Relaxed structures from a DFT study of an adatom of Pd on free-standing monolayer 1T-HfS2

They can include metastable forms and reference structures, such as a clean host or a free molecule. Learned potentials proposed many of the starting structures, and made any amorphous part.

A slab (Hf36PdS72, charge +1, net moment 1 μB), relaxed in HSE06:
109
Lattice="21.8967 0 0 -10.9484 18.9631 0 0 0 19" pbc="T T F"
S 12.787 1.047 7.632
S 5.47 1.056 7.628
S 9.127 1.051 7.616
S 3.652 4.218 7.624
S 7.289 4.214 7.622
S 10.942 4.213 7.607
S 14.578 4.224 7.596
S -1.818 7.361 7.648
S 5.462 7.372 7.633
S 9.112 7.376 7.614
S 12.766 7.377 7.599
S 16.432 7.371 7.615
S -3.637 10.532 7.617
S 0.003 10.533 7.633
S 3.648 10.538 7.638
S 7.293 10.543 7.627
S 10.941 10.537 7.608
S 14.602 10.536 7.6
S -5.465 13.698 7.61
S -1.814 13.695 7.622
S 1.833 13.702 7.639
S 9.121 13.686 7.614
S 12.773 13.698 7.613
S -7.3 16.86 7.627
S -3.643 16.854 7.617
S 0.014 16.853 7.629
S 10.95 16.878 7.643
S 1.802 1.042 7.653
S 16.46 1.034 7.682
S -0.034 4.189 7.686
S 18.277 4.2 7.661
S 1.819 7.364 7.651
S 5.48 13.712 7.654
S 3.67 16.864 7.664
S 7.304 16.903 7.697
S 20.058 1.056 7.752
Hf 1.888 3.192 9.017
Hf 9.125 3.162 9.043
Hf 16.36 3.201 9.005
Hf 10.943 6.326 9.04
Hf 14.585 6.346 9.045
Hf -5.472 9.491 9.036
Hf 12.772 9.481 9.029
Hf -7.286 12.638 9.033
Hf -3.642 12.643 9.048
Hf 9.132 15.732 9.014
Hf -5.464 15.798 9.048
Hf -3.64 18.954 9.046
Hf 14.584 0.006 9.092
Hf 5.502 3.153 9.078
Hf 12.748 3.163 9.055
Hf 20.052 3.184 9.148
Hf -3.662 6.34 9.073
Hf 0.002 6.331 9.093
Hf 3.658 6.345 9.091
Hf 7.303 6.323 9.06
Hf -1.824 9.485 9.064
Hf 1.821 9.49 9.067
Hf 5.476 9.482 9.062
Hf 9.125 9.477 9.052
Hf 0.001 12.645 9.065
Hf 3.644 12.644 9.07
Hf 7.287 12.623 9.082
Hf 10.969 12.621 9.059
Hf -9.105 15.783 9.059
Hf -1.819 15.799 9.055
Hf 1.827 15.804 9.077
Hf 5.473 15.797 9.104
Hf -10.918 18.936 9.1
Hf -7.277 18.956 9.067
Hf -0.002 18.959 9.052
Hf 18.233 0.005 9.172
S 3.651 2.111 10.489
S 7.309 2.1 10.49
S 10.942 2.11 10.485
S 14.585 2.135 10.487
S 1.833 5.247 10.504
S -1.837 5.283 10.544
S 5.48 5.265 10.498
S 9.127 5.267 10.48
S 12.767 5.277 10.472
S 16.395 5.281 10.477
S -3.659 8.437 10.494
S -0.001 8.433 10.51
S 3.65 8.434 10.508
S 7.302 8.428 10.49
S 10.954 8.429 10.473
S 14.594 8.438 10.471
S -5.474 11.588 10.474
S -1.827 11.591 10.492
S 1.824 11.589 10.502
S 5.474 11.585 10.506
S 9.133 11.583 10.488
S 12.785 11.582 10.475
S -7.29 14.74 10.482
S -3.647 14.747 10.484
S -0.002 14.75 10.499
S 3.649 14.746 10.519
S 7.327 14.744 10.504
S 10.955 14.732 10.479
S -9.108 17.895 10.516
S -5.465 17.904 10.489
S -1.824 17.91 10.486
S 1.816 17.916 10.509
S 0.074 2.117 10.589
S 18.111 2.208 10.604
S 9.172 17.799 10.595
S 5.464 17.912 10.562
Pd 20.044 1.052 11.404

A slab (Hf36PdS72, charge +1, net moment 1 μB), relaxed in HSE06:
109
Lattice="21.8967 0 0 -10.9484 18.9631 0 0 0 19" pbc="T T F"
S 10.949 16.842 7.434
S 1.853 1.065 7.458
S 5.487 1.07 7.523
S 9.123 1.061 7.54
S 12.773 1.061 7.539
S 16.41 1.069 7.52
S 20.045 1.065 7.457
S 0.001 4.215 7.473
S 3.677 4.221 7.5
S 7.306 4.211 7.539
S 10.948 4.21 7.547
S 14.591 4.211 7.537
S 18.222 4.22 7.498
S -1.832 7.379 7.48
S 1.834 7.38 7.48
S 5.489 7.371 7.507
S 9.128 7.363 7.528
S 12.768 7.363 7.527
S 16.409 7.372 7.506
S -3.657 10.54 7.488
S 0 10.545 7.481
S 3.657 10.539 7.488
S 7.306 10.524 7.501
S 10.949 10.515 7.509
S 14.591 10.525 7.501
S -5.479 13.704 7.494
S -1.826 13.709 7.493
S 1.827 13.708 7.493
S 5.479 13.703 7.492
S 9.13 13.657 7.473
S 12.767 13.658 7.474
S -7.312 16.881 7.515
S -3.654 16.872 7.517
S 0 16.871 7.517
S 3.653 16.871 7.515
S 7.311 16.879 7.511
Hf 0 0.019 8.754
Hf 3.697 0.033 8.922
Hf 18.201 0.031 8.919
Hf -1.842 3.2 8.895
Hf 1.844 3.2 8.896
Hf -3.653 6.34 8.926
Hf 0 6.343 8.902
Hf 3.653 6.34 8.927
Hf -5.472 9.481 8.929
Hf -1.824 9.493 8.91
Hf 1.824 9.492 8.911
Hf 5.472 9.481 8.93
Hf -7.285 12.623 8.928
Hf -3.645 12.644 8.919
Hf 0 12.647 8.921
Hf 3.645 12.644 8.918
Hf 7.286 12.623 8.927
Hf 10.948 12.602 8.94
Hf 9.126 15.738 8.859
Hf 12.77 15.737 8.861
Hf -5.47 15.797 8.936
Hf -1.823 15.802 8.937
Hf 1.823 15.802 8.936
Hf 5.47 15.796 8.933
Hf 7.318 0 8.971
Hf 10.949 0.002 8.966
Hf 14.58 -0.001 8.968
Hf 5.491 3.182 8.974
Hf 9.129 3.165 8.985
Hf 12.769 3.165 8.984
Hf 16.407 3.182 8.972
Hf 7.304 6.326 8.964
Hf 10.949 6.319 8.976
Hf 14.594 6.326 8.962
Hf 9.122 9.469 8.951
Hf 12.775 9.469 8.95
S 0.002 2.14 10.323
S -1.817 5.274 10.343
S 1.818 5.274 10.344
S 0 8.432 10.342
S -7.321 14.747 10.343
S 7.321 14.747 10.34
S 10.948 14.755 10.33
S -9.14 17.869 10.348
S 9.138 17.866 10.345
S 3.622 2.109 10.367
S 7.291 2.106 10.407
S 10.949 2.101 10.412
S 14.607 2.106 10.404
S 18.275 2.108 10.364
S 5.46 5.281 10.389
S 9.119 5.274 10.408
S 12.779 5.274 10.407
S 16.438 5.28 10.387
S -3.641 8.436 10.357
S 3.641 8.437 10.358
S 7.29 8.437 10.383
S 10.949 8.435 10.392
S 14.607 8.436 10.382
S -5.47 11.593 10.361
S -1.825 11.591 10.351
S 1.825 11.592 10.351
S 5.471 11.593 10.361
S 9.12 11.591 10.371
S 12.777 11.591 10.371
S -3.657 14.748 10.365
S 0 14.746 10.366
S 3.658 14.748 10.364
S -5.494 17.911 10.376
S -1.826 17.9 10.394
S 1.828 17.9 10.393
S 5.494 17.911 10.373
Pd 10.944 18.824 11.566

A slab (Hf36PdS72), relaxed in HSE06:
109
Lattice="21.8967 0 0 -10.9484 18.9631 0 0 0 19" pbc="T T F"
S 5.474 1.056 7.54
S 9.125 1.059 7.518
S 12.773 1.059 7.517
S 16.425 1.055 7.537
S 0.002 4.208 7.543
S 3.652 4.213 7.541
S 7.296 4.214 7.531
S 10.948 4.217 7.523
S 14.6 4.214 7.525
S 18.248 4.214 7.534
S -1.823 7.373 7.512
S 1.827 7.373 7.515
S 5.48 7.374 7.522
S 9.125 7.375 7.527
S 12.771 7.375 7.523
S 16.418 7.375 7.515
S -3.651 10.535 7.505
S 0.002 10.535 7.502
S 3.654 10.535 7.509
S 7.303 10.533 7.523
S 10.948 10.539 7.531
S 14.595 10.533 7.517
S -5.476 13.698 7.513
S -1.824 13.697 7.501
S 1.828 13.697 7.504
S 5.478 13.698 7.518
S 9.127 13.696 7.543
S 12.772 13.696 7.539
S -7.304 16.86 7.544
S -3.651 16.859 7.513
S 0.001 16.86 7.506
S 3.654 16.857 7.515
S 7.307 16.86 7.547
S 1.832 1.057 7.568
S 20.068 1.057 7.567
S 10.949 16.85 7.57
Hf 0.003 0.001 8.946
Hf 10.95 0.001 8.945
Hf -3.651 6.328 8.949
Hf -5.473 9.482 8.943
Hf -1.824 9.484 8.936
Hf 1.826 9.485 8.94
Hf 5.475 9.483 8.95
Hf -3.646 12.642 8.937
Hf 0.001 12.643 8.933
Hf 3.648 12.641 8.942
Hf -1.822 15.803 8.938
Hf 1.823 15.803 8.939
Hf 7.306 -0.001 8.953
Hf 14.595 0.001 8.951
Hf -1.83 3.178 8.988
Hf 1.829 3.178 8.988
Hf 5.479 3.163 8.976
Hf 9.126 3.162 8.957
Hf 12.772 3.162 8.955
Hf 16.418 3.164 8.967
Hf 0.001 6.329 8.954
Hf 3.652 6.328 8.956
Hf 7.3 6.322 8.96
Hf 10.949 6.322 8.96
Hf 14.597 6.323 8.954
Hf 9.124 9.481 8.961
Hf 12.774 9.481 8.957
Hf -7.293 12.638 8.953
Hf 7.297 12.639 8.958
Hf 10.95 12.637 8.975
Hf -9.111 15.789 8.991
Hf -5.466 15.8 8.954
Hf 5.467 15.799 8.959
Hf 9.113 15.793 8.993
Hf -7.282 18.958 8.99
Hf 7.287 18.958 8.99
S 3.656 2.111 10.414
S 7.308 2.105 10.395
S 10.95 2.104 10.387
S 14.592 2.107 10.391
S 18.24 2.115 10.411
S 0 2.216 10.446
S -1.831 5.3 10.397
S 1.831 5.3 10.4
S 5.476 5.276 10.397
S 9.126 5.268 10.393
S 12.774 5.268 10.39
S 16.421 5.277 10.39
S -3.647 8.438 10.377
S 0 8.441 10.377
S 3.648 8.438 10.382
S 7.297 8.431 10.391
S 10.95 8.428 10.393
S 14.603 8.43 10.386
S -5.463 11.586 10.379
S -1.821 11.591 10.369
S 1.821 11.591 10.372
S 5.465 11.586 10.383
S 9.12 11.584 10.398
S 12.782 11.583 10.395
S -7.273 14.728 10.4
S -3.638 14.743 10.377
S 0 14.746 10.37
S 3.638 14.744 10.381
S 7.276 14.729 10.403
S 10.951 14.741 10.416
S -9.03 17.857 10.448
S -5.442 17.899 10.4
S -1.816 17.904 10.379
S 1.819 17.905 10.379
S 5.444 17.902 10.4
S 9.032 17.859 10.45
Pd 0 0.003 11.499

A slab (Hf36PdS72, charge +2, net moment 2 μB), relaxed in rev-vdW-DF2:
109
Lattice="21.7761 0 0 -10.888 18.8586 0 0 0 19" pbc="T T F"
S 1.772 1.023 7.735
S 5.429 1.045 7.68
S 9.074 1.046 7.663
S 12.718 1.045 7.681
S 16.375 1.023 7.737
S -0.043 4.166 7.736
S 3.635 4.194 7.662
S 7.256 4.189 7.663
S 10.891 4.189 7.663
S 14.512 4.194 7.663
S 18.189 4.166 7.736
S -1.815 7.317 7.699
S 1.804 7.322 7.68
S 5.441 7.332 7.663
S 9.073 7.334 7.66
S 12.706 7.332 7.663
S 16.342 7.322 7.681
S -3.624 10.472 7.668
S -0.006 10.472 7.668
S 3.628 10.478 7.662
S 7.259 10.481 7.663
S 10.888 10.481 7.663
S 14.519 10.478 7.662
S -5.445 13.627 7.668
S -1.815 13.62 7.662
S 1.816 13.627 7.668
S 5.449 13.635 7.681
S 9.073 13.614 7.662
S 12.697 13.635 7.68
S -7.273 16.772 7.698
S -3.636 16.761 7.668
S 0.007 16.761 7.668
S 3.644 16.772 7.699
S 7.258 16.813 7.736
S 10.888 16.812 7.735
S 19.961 1.048 7.815
Hf 5.464 3.14 9.132
Hf 9.073 3.144 9.109
Hf 12.682 3.14 9.133
Hf 1.86 3.169 9.084
Hf 16.288 3.169 9.086
Hf 3.637 6.306 9.132
Hf 7.263 6.289 9.116
Hf 10.884 6.289 9.116
Hf 14.51 6.306 9.132
Hf -5.44 9.437 9.111
Hf -1.815 9.432 9.129
Hf 1.811 9.437 9.111
Hf 5.444 9.429 9.109
Hf 9.073 9.424 9.116
Hf 12.702 9.429 9.109
Hf -7.25 12.572 9.111
Hf -3.627 12.574 9.113
Hf -0.003 12.574 9.113
Hf 3.62 12.572 9.111
Hf 7.246 12.557 9.132
Hf 10.901 12.557 9.132
Hf -5.442 15.714 9.128
Hf -1.815 15.712 9.113
Hf 1.813 15.714 9.129
Hf 9.073 15.664 9.085
Hf -3.624 18.851 9.111
Hf -0.005 18.851 9.111
Hf 3.643 -0.001 9.153
Hf 14.505 0 9.154
Hf -3.635 6.297 9.154
Hf 0.006 6.298 9.154
Hf -9.067 15.705 9.153
Hf 5.437 15.705 9.154
Hf -1.815 3.153 9.252
Hf -10.878 18.854 9.251
Hf 7.25 18.854 9.254
S 3.641 2.11 10.579
S 7.266 2.091 10.569
S 10.88 2.092 10.569
S 14.505 2.11 10.58
S 1.834 5.242 10.58
S 5.449 5.242 10.567
S 9.073 5.237 10.562
S 12.697 5.242 10.567
S 16.313 5.242 10.58
S -1.815 5.261 10.641
S -3.635 8.393 10.584
S 0.005 8.393 10.584
S 3.63 8.39 10.569
S 7.257 8.382 10.562
S 10.889 8.382 10.562
S 14.517 8.39 10.569
S -5.443 11.525 10.564
S -1.815 11.53 10.569
S 1.814 11.525 10.564
S 5.437 11.52 10.569
S 9.073 11.518 10.567
S 12.71 11.52 10.568
S 7.265 14.65 10.58
S 10.882 14.65 10.58
S -7.252 14.658 10.583
S -3.625 14.665 10.568
S -0.004 14.665 10.569
S 3.623 14.658 10.584
S -9.054 17.8 10.64
S -5.432 17.81 10.583
S -1.815 17.81 10.564
S 1.802 17.81 10.584
S 5.425 17.8 10.642
S 0.142 2.177 10.711
S 18.005 2.178 10.712
S 9.074 17.647 10.712
Pd 19.96 1.047 11.34

A slab (Hf36PdS72, charge +1, net moment 1 μB), relaxed in rev-vdW-DF2:
109
Lattice="21.7761 0 0 -10.888 18.8586 0 0 0 19" pbc="T T F"
S 7.251 4.18 7.641
S 10.896 4.18 7.641
S 5.432 7.332 7.643
S 9.074 7.333 7.626
S 12.715 7.331 7.642
S 7.254 10.488 7.643
S 10.893 10.488 7.643
S 5.421 1.034 7.687
S 9.074 1.034 7.658
S 12.726 1.034 7.687
S 3.62 4.186 7.67
S 14.527 4.186 7.669
S -1.814 7.312 7.726
S 1.792 7.32 7.69
S 16.355 7.32 7.689
S -3.62 10.472 7.684
S -0.009 10.472 7.684
S 3.618 10.483 7.661
S 14.529 10.483 7.661
S -5.442 13.629 7.682
S -1.814 13.619 7.679
S 1.814 13.629 7.683
S 5.444 13.644 7.689
S 9.073 13.628 7.671
S 12.703 13.644 7.689
S -7.277 16.773 7.722
S -3.637 16.756 7.68
S 0.008 16.756 7.681
S 3.648 16.773 7.723
S 1.763 1.018 7.773
S 16.384 1.017 7.773
S -0.052 4.161 7.774
S 18.2 4.161 7.774
S 7.259 16.82 7.773
S 10.887 16.82 7.773
S 19.962 1.047 7.862
Hf 5.457 3.14 9.12
Hf 9.073 3.144 9.085
Hf 12.689 3.141 9.12
Hf 1.844 3.159 9.118
Hf 16.303 3.159 9.117
Hf 3.633 6.297 9.122
Hf 7.261 6.288 9.078
Hf 10.885 6.288 9.078
Hf 14.513 6.298 9.121
Hf -5.442 9.433 9.121
Hf -1.815 9.426 9.15
Hf 1.813 9.433 9.122
Hf 5.445 9.428 9.088
Hf 9.073 9.427 9.079
Hf 12.701 9.428 9.088
Hf -7.254 12.571 9.12
Hf -3.628 12.572 9.13
Hf -0.001 12.572 9.13
Hf 3.625 12.571 9.121
Hf 7.251 12.564 9.124
Hf 10.896 12.563 9.123
Hf -5.445 15.716 9.145
Hf -1.814 15.713 9.128
Hf 1.816 15.716 9.146
Hf 9.074 15.681 9.119
Hf -3.626 18.854 9.116
Hf -0.003 18.854 9.117
Hf 3.637 0.004 9.177
Hf 14.51 0.005 9.178
Hf 0.008 6.288 9.181
Hf 18.138 6.288 9.181
Hf 5.444 15.706 9.179
Hf 12.703 15.706 9.179
Hf -1.814 3.143 9.32
Hf -10.888 18.856 9.319
Hf 7.259 18.856 9.319
S 5.46 5.246 10.55
S 9.074 5.242 10.53
S 12.687 5.246 10.549
S 7.263 8.378 10.531
S 10.884 8.378 10.531
S 3.659 2.115 10.594
S 7.272 2.1 10.557
S 10.875 2.101 10.558
S 14.489 2.116 10.594
S 1.849 5.253 10.596
S 16.298 5.253 10.595
S -3.64 8.396 10.601
S 0.01 8.397 10.602
S 3.642 8.389 10.561
S 14.505 8.389 10.56
S -5.447 11.523 10.574
S -1.815 11.53 10.585
S 1.818 11.523 10.575
S 5.443 11.509 10.561
S 9.074 11.505 10.552
S 12.704 11.51 10.56
S 7.26 14.63 10.597
S 10.887 14.631 10.596
S -7.249 14.651 10.599
S -3.624 14.665 10.583
S -0.005 14.666 10.584
S 3.62 14.651 10.6
S -5.425 17.811 10.597
S -1.815 17.814 10.571
S 1.796 17.812 10.598
S 0.154 2.181 10.746
S 17.993 2.182 10.747
S -1.814 5.271 10.679
S 9.074 17.631 10.747
S -9.042 17.792 10.676
S 5.414 17.792 10.677
Pd 19.961 1.046 11.374

A slab (Hf36PdS72), relaxed in rev-vdW-DF2:
109
Lattice="21.7761 0 0 -10.888 18.8586 0 0 0 19" pbc="T T F"
S 7.251 4.179 7.646
S 10.896 4.18 7.646
S 5.43 7.333 7.646
S 9.073 7.334 7.627
S 12.716 7.333 7.647
S 7.253 10.489 7.646
S 10.894 10.489 7.646
S 5.423 1.03 7.697
S 9.073 1.03 7.668
S 12.724 1.031 7.696
S 3.617 4.184 7.68
S 14.528 4.185 7.68
S -1.815 7.318 7.735
S 1.789 7.324 7.697
S 16.357 7.324 7.697
S -3.62 10.476 7.695
S -0.01 10.476 7.695
S 3.614 10.486 7.668
S 14.533 10.486 7.669
S -5.44 13.629 7.695
S -1.815 13.62 7.693
S 1.811 13.629 7.695
S 5.44 13.647 7.696
S 9.074 13.633 7.679
S 12.707 13.647 7.696
S -7.273 16.771 7.735
S -3.635 16.755 7.695
S 0.006 16.755 7.695
S 3.643 16.771 7.734
S 1.765 1.015 7.785
S 16.382 1.015 7.783
S -0.053 4.164 7.784
S 18.2 4.165 7.784
S 7.255 16.823 7.783
S 10.892 16.823 7.784
S 19.962 1.048 7.875
Hf 10.887 -0.002 9.131
Hf 5.45 3.14 9.126
Hf 9.074 3.145 9.091
Hf 12.697 3.141 9.125
Hf 1.829 3.151 9.135
Hf 16.318 3.151 9.132
Hf 3.63 6.292 9.126
Hf 7.26 6.287 9.079
Hf 10.887 6.287 9.079
Hf 14.517 6.292 9.126
Hf -5.443 9.431 9.132
Hf 1.814 9.432 9.131
Hf 5.445 9.428 9.091
Hf 9.073 9.428 9.079
Hf 12.702 9.428 9.091
Hf -7.256 12.572 9.131
Hf -3.628 12.573 9.144
Hf -0.001 12.573 9.144
Hf 3.627 12.573 9.131
Hf 7.253 12.568 9.125
Hf 10.894 12.568 9.126
Hf -1.815 15.714 9.144
Hf 9.073 15.697 9.132
Hf -3.628 18.857 9.131
Hf 3.632 0.007 9.19
Hf 14.514 0.007 9.189
Hf 0.007 6.286 9.19
Hf 18.139 6.285 9.189
Hf -1.815 9.426 9.158
Hf -5.447 15.717 9.158
Hf 1.817 15.717 9.157
Hf 5.448 15.71 9.189
Hf 12.698 15.709 9.189
Hf 18.153 0.003 9.344
Hf 21.771 0.002 9.346
Hf 19.962 3.137 9.345
S 9.073 5.245 10.532
S 7.264 8.378 10.532
S 10.882 8.378 10.532
S 3.668 2.116 10.604
S 7.273 2.105 10.564
S 10.873 2.105 10.563
S 14.48 2.116 10.603
S 5.462 5.249 10.554
S 12.685 5.249 10.554
S 1.851 5.262 10.604
S 16.296 5.261 10.603
S -3.64 8.4 10.61
S 0.011 8.4 10.61
S 3.645 8.39 10.563
S 14.502 8.39 10.564
S -5.448 11.523 10.586
S -1.815 11.53 10.597
S 1.818 11.523 10.585
S 5.445 11.507 10.563
S 9.073 11.504 10.553
S 12.702 11.507 10.564
S -7.248 14.65 10.61
S 3.619 14.65 10.609
S 7.258 14.625 10.603
S 10.889 14.625 10.603
S -3.624 14.665 10.597
S -0.005 14.665 10.597
S -5.423 17.811 10.61
S -1.814 17.815 10.585
S 1.794 17.811 10.609
S -1.815 5.281 10.689
S -9.036 17.789 10.69
S 5.407 17.789 10.688
S 0.16 2.188 10.753
S 17.986 2.188 10.752
S 9.073 17.626 10.752
Pd 19.963 1.047 11.373
